Relaxed crystal structures

LaCoTeO6 (P-31c), relaxed in PBE:
{"group": "P-31c", "cell": {"a": 5.114, "c": 10.538}, "sites": [["La", "2b", 0, 0, 0], ["Co", "2c", "1/3", "2/3", 0.25], ["Te", "2d", "2/3", "1/3", 0.25], ["O", "12i", 0.3688, 0.994, 0.147]]}

CaLaIO6 (P-31c), no spin, relaxed in PBE:
{"group": "P-31c", "cell": {"a": 5.644, "c": 9.876}, "sites": [["La", "2b", 0, 0, 0], ["Ca", "2c", "1/3", "2/3", 0.25], ["I", "2d", "2/3", "1/3", 0.25], ["O", "12i", 0.387, 0.0563, 0.1396]]}

LaTiO2N (Ima2), no spin, relaxed in PBE:
{"group": "Ima2", "cell": {"a": 5.62, "b": 5.683, "c": 7.84}, "sites": [["La", "4b", 0.25, 0.2413, 0], ["Ti", "4b", 0.25, 0.7307, 0.2467], ["O", "4a", 0, 0, 0.1902], ["O", "4b", 0.25, 0.6718, 0.9852], ["N", "4a", 0, 0, 0.776]]}
